Relaxed crystal structures

K3Cu2GeP3 (Cmcm), relaxed in r2SCAN:
{"group": "Cmcm", "cell": {"a": 11.858, "b": 6.847, "c": 10.245}, "sites": [["K", "4a", 0, 0, 0], ["K", "8e", 0.3267, 0, 0], ["Cu", "8g", 0.3336, 0.3338, 0.25], ["Ge", "4c", 0, 0.3349, 0.25], ["P", "4c", 0, 0.67, 0.25], ["P", "8g", 0.1678, 0.1663, 0.25]]}

KCuGeP2 (I-4m2), relaxed in r2SCAN:
{"group": "I-4m2", "cell": {"a": 3.856, "c": 14.068}, "sites": [["K", "2a", 0, 0, 0], ["Cu", "2c", 0, 0.5, 0.25], ["Ge", "2d", 0, 0.5, 0.75], ["P", "4e", 0, 0, 0.3536]]}

KCuGeS3 (P2221), relaxed in r2SCAN:
{"group": "P222_1", "cell": {"a": 5.317, "b": 9.148, "c": 5.249}, "sites": [["K", "2b", 0.749, 0.5, 0], ["Cu", "2d", 0.5, 0.8485, 0.25], ["Ge", "2c", 0, 0.1494, 0.25], ["S", "2a", 0.7473, 0, 0], ["S", "4e", 0.2438, 0.2856, 0.0141]]}

CuGePS (Pca21), relaxed in r2SCAN:
{"group": "Pca2_1", "cell": {"a": 6.496, "b": 7.494, "c": 12.308}, "sites": [["Ge", "4a", 0.262, 0.1269, 0], ["Ge", "4a", 0.5868, 0.1278, 0.2497], ["Cu", "4a", 0.2433, 0.6313, 0.0115], ["Cu", "4a", 0.5765, 0.6305, 0.2602], ["P", "4a", 0.2431, 0.138, 0.1909], ["P", "4a", 0.5839, 0.1389, 0.4426], ["S", "4a", 0.2414, 0.6216, 0.1975], ["S", "4a", 0.5902, 0.6199, 0.4477]]}
